Relaxed structures: R-3m Sb2Te2Se(0001) on F-43m InP(111)A

4 cells of Sb2Te2Se(0001) on 4 of InP(111)A, with [11-20] along [10-1]; the film is strained by −0.9% and −0.9% in the plane and +1.1% along its normal. The learned potential PET-MAD placed the film on the substrate, for up to three pairs of terminations. DFT then relaxed up to 6 Å on each side of the interface, with the rest of the substrate held and the rest of the film rigid, and the same atoms of each slab alone.

The interface (28 In, 28 P, 24 Sb, 12 Se and 24 Te atoms), relaxed in r2SCAN+rVV10:
116
Lattice="8.3241 0 0 4.162 7.2089 0 0 0 67.2" pbc="T T F"
In 2.091 1.187 7.242
P 10.403 6.005 8.321
P 4.055 2.339 8.537
P 8.444 2.329 8.529
P 6.247 6.134 8.542
In 6.249 3.601 9.054
In 10.407 3.769 9.464
In 8.472 7.127 9.469
In 12.339 7.119 9.465
P 6.243 3.603 11.749
P 2.084 3.61 11.994
P 4.159 7.205 11.993
P 8.328 7.207 11.995
In 2.081 1.202 12.762
In 6.243 1.202 12.762
In 4.162 4.806 12.762
In 8.324 4.806 12.762
P 2.081 1.202 15.311
P 6.243 1.202 15.311
P 4.162 4.806 15.311
P 8.324 4.806 15.311
In 4.162 2.403 16.16
In 8.324 2.403 16.16
In 6.243 6.007 16.16
In 10.405 6.007 16.16
P 4.162 2.403 18.709
P 8.324 2.403 18.709
P 6.243 6.007 18.709
P 10.405 6.007 18.709
In 0 0 19.559
In 4.162 0 19.559
In 2.081 3.604 19.559
In 6.243 3.604 19.559
P 0 0 22.107
P 4.162 0 22.107
P 2.081 3.604 22.107
P 6.243 3.604 22.107
In 2.081 1.202 22.957
In 6.243 1.202 22.957
In 4.162 4.806 22.957
In 8.324 4.806 22.957
P 2.068 1.199 25.497
P 6.247 1.204 25.497
P 4.162 4.816 25.497
P 8.328 4.813 25.528
In 4.155 2.405 26.304
In 8.318 2.389 26.401
In 6.224 6.017 26.4
In 10.426 6.025 26.405
P 4.142 2.4 28.89
P 8.306 2.118 28.975
P 5.98 6.147 28.974
P 10.683 6.177 28.98
In 6.368 3.685 29.148
In 10.245 3.705 29.146
In 8.323 7.033 29.145
Te 8.327 0.023 32.213
Te 4.167 0.036 32.343
Te 2.096 3.623 32.343
Te 6.241 3.625 32.346
Sb 8.314 2.37 34.039
Sb 6.191 6.048 34.04
Sb 10.427 6.043 34.04
Sb 4.15 2.418 34.126
Se 2.079 1.222 35.858
Se 6.242 1.223 35.86
Se 4.162 4.827 35.86
Se 8.322 4.827 35.884
Sb 4.156 0.018 37.67
Sb 8.318 0.018 37.67
Sb 6.237 3.623 37.67
Sb 10.399 3.623 37.67
Te 4.156 2.421 39.419
Te 8.318 2.421 39.419
Te 6.237 6.025 39.419
Te 10.399 6.025 39.419
Te 2.074 1.219 42.576
Te 6.236 1.219 42.576
Te 4.155 4.823 42.576
Te 8.317 4.823 42.576
Sb 4.156 0.018 44.325
Sb 8.318 0.018 44.325
Sb 6.237 3.622 44.325
Sb 10.399 3.622 44.325
Se 4.155 2.421 46.127
Se 8.317 2.421 46.127
Se 6.236 6.025 46.127
Se 10.398 6.025 46.127
Sb 2.075 1.22 47.927
Sb 6.237 1.22 47.927
Sb 4.156 4.824 47.927
Sb 8.318 4.824 47.927
Te 4.156 0.018 49.676
Te 8.318 0.018 49.676
Te 6.237 3.622 49.676
Te 10.399 3.622 49.676
Te 4.155 2.42 52.833
Te 8.317 2.42 52.833
Te 6.236 6.025 52.833
Te 10.399 6.025 52.833
Sb 2.075 1.219 54.582
Sb 6.237 1.219 54.582
Sb 4.156 4.823 54.582
Sb 8.318 4.823 54.582
Se 4.161 0.02 56.392
Se 8.323 0.02 56.392
Se 6.242 3.624 56.392
Se 10.404 3.624 56.392
Sb 4.16 2.422 58.205
Sb 8.322 2.422 58.205
Sb 6.241 6.026 58.205
Sb 10.403 6.026 58.205
Te 2.08 1.218 59.944
Te 6.242 1.218 59.944
Te 4.161 4.822 59.944
Te 8.323 4.822 59.944

The strained slab of R-3m Sb2Te2Se(0001) alone (24 Sb, 12 Se and 24 Te atoms), relaxed in r2SCAN+rVV10:
60
Lattice="8.3241 0 0 4.162 7.2089 0 0 0 40.96" pbc="T T F"
Te 4.153 0.021 6.67
Te 8.315 0.021 6.67
Te 6.234 3.625 6.67
Te 10.396 3.625 6.67
Sb 4.134 2.413 8.416
Sb 8.296 2.413 8.416
Sb 6.215 6.018 8.416
Sb 10.377 6.018 8.416
Se 2.07 1.22 10.219
Se 6.232 1.22 10.219
Se 4.151 4.825 10.219
Se 8.313 4.825 10.219
Sb 4.142 0.013 12.025
Sb 8.304 0.013 12.025
Sb 6.223 3.617 12.025
Sb 10.385 3.617 12.025
Te 4.142 2.416 13.773
Te 8.304 2.416 13.773
Te 6.223 6.02 13.773
Te 10.385 6.02 13.773
Te 2.06 1.214 16.93
Te 6.222 1.214 16.93
Te 4.141 4.818 16.93
Te 8.303 4.818 16.93
Sb 4.141 0.012 18.679
Sb 8.303 0.012 18.679
Sb 6.222 3.616 18.679
Sb 10.385 3.616 18.679
Se 4.141 2.415 20.481
Se 8.303 2.415 20.481
Se 6.222 6.02 20.481
Se 10.384 6.02 20.481
Sb 2.061 1.214 22.281
Sb 6.223 1.214 22.281
Sb 4.142 4.819 22.281
Sb 8.304 4.819 22.281
Te 4.142 0.013 24.03
Te 8.304 0.013 24.03
Te 6.223 3.617 24.03
Te 10.385 3.617 24.03
Te 4.141 2.415 27.187
Te 8.303 2.415 27.187
Te 6.222 6.019 27.187
Te 10.384 6.019 27.187
Sb 2.061 1.214 28.936
Sb 6.223 1.214 28.936
Sb 4.141 4.818 28.936
Sb 8.303 4.818 28.936
Se 4.147 0.014 30.747
Se 8.309 0.014 30.747
Se 6.228 3.619 30.747
Se 10.39 3.619 30.747
Sb 4.145 2.417 32.559
Sb 8.307 2.417 32.559
Sb 6.226 6.021 32.559
Sb 10.389 6.021 32.559
Te 2.066 1.213 34.298
Te 6.228 1.213 34.298
Te 4.147 4.817 34.298
Te 8.309 4.817 34.298

The interface (28 In, 28 P, 24 Sb, 12 Se and 24 Te atoms), relaxed in r2SCAN+rVV10:
116
Lattice="8.3241 0 0 4.162 7.2089 0 0 0 67.2" pbc="T T F"
P 4.209 2.432 7.483
P 8.28 2.431 7.48
P 6.242 5.951 7.48
In 0.385 0.223 8.581
In 3.786 0.215 8.574
In 2.081 3.165 8.58
In 6.245 3.604 8.556
P 6.245 3.603 11.117
P 10.407 3.626 11.09
P 8.344 7.197 11.089
P 12.468 7.197 11.091
In 6.243 1.217 11.941
In 4.178 4.798 11.941
In 8.311 4.798 11.941
In 2.082 1.201 11.956
P 2.081 1.202 14.497
P 6.243 1.202 14.497
P 4.162 4.806 14.497
P 8.324 4.806 14.497
In 4.162 2.403 15.346
In 8.324 2.403 15.346
In 6.243 6.007 15.346
In 10.405 6.007 15.346
P 4.162 2.403 17.895
P 8.324 2.403 17.895
P 6.243 6.007 17.895
P 10.405 6.007 17.895
In 0 0 18.745
In 4.162 0 18.745
In 2.081 3.604 18.745
In 6.243 3.604 18.745
P 0 0 21.293
P 4.162 0 21.293
P 2.081 3.604 21.293
P 6.243 3.604 21.293
In 2.081 1.202 22.143
In 6.243 1.202 22.143
In 4.162 4.806 22.143
In 8.324 4.806 22.143
P 2.081 1.202 24.692
P 6.243 1.202 24.692
P 4.162 4.806 24.692
P 8.324 4.806 24.692
In 4.143 2.413 25.479
In 8.331 2.396 25.526
In 10.414 6.003 25.532
In 6.244 6.006 25.625
P 4.072 2.479 27.997
P 8.431 2.338 28.065
P 10.508 5.95 28.077
P 6.34 5.966 28.287
In 4.335 0.074 28.802
In 6.294 3.444 28.812
In 4.21 7.18 29.03
In 10.385 3.61 29.186
Te 5.614 1.575 31.021
Te 8.913 4.455 31.532
P 7.661 0.385 31.589
Te 2.533 0.905 32.195
Te 4.643 4.549 32.226
Sb 8.618 2.079 33.455
Sb 10.826 5.95 33.462
Sb 6.756 5.698 33.913
Sb 4.448 2.206 34.078
Se 2.403 3.399 35.369
Se 4.325 7.114 35.459
Se 6.467 3.473 35.776
Se 8.542 7.084 35.818
Sb 2.316 1.049 37.441
Sb 6.478 1.049 37.441
Sb 4.397 4.653 37.441
Sb 8.559 4.653 37.441
Te 4.397 2.25 39.189
Te 8.559 2.25 39.189
Te 6.478 5.855 39.189
Te 10.64 5.855 39.189
Te 2.316 3.452 42.346
Te 6.478 3.452 42.346
Te 4.397 7.057 42.346
Te 8.559 7.057 42.346
Sb 2.316 1.049 44.095
Sb 6.478 1.049 44.095
Sb 4.397 4.654 44.095
Sb 8.559 4.654 44.095
Se 4.397 2.251 45.897
Se 8.559 2.251 45.897
Se 6.478 5.855 45.897
Se 10.64 5.855 45.897
Sb 2.316 3.452 47.697
Sb 6.478 3.452 47.697
Sb 4.397 7.056 47.697
Sb 8.559 7.056 47.697
Te 2.316 1.049 49.446
Te 6.478 1.049 49.446
Te 4.397 4.653 49.446
Te 8.559 4.653 49.446
Te 4.397 2.251 52.603
Te 8.559 2.251 52.603
Te 6.478 5.855 52.603
Te 10.64 5.855 52.603
Sb 2.316 3.452 54.352
Sb 6.478 3.452 54.352
Sb 4.397 7.057 54.352
Sb 8.559 7.057 54.352
Se 2.321 1.047 56.162
Se 6.484 1.047 56.162
Se 4.402 4.652 56.162
Se 8.564 4.652 56.162
Sb 4.401 2.249 57.975
Sb 8.563 2.249 57.975
Sb 6.482 5.854 57.975
Sb 10.644 5.854 57.975
Te 2.321 3.453 59.714
Te 6.483 3.453 59.714
Te 4.402 7.058 59.714
Te 8.564 7.058 59.714
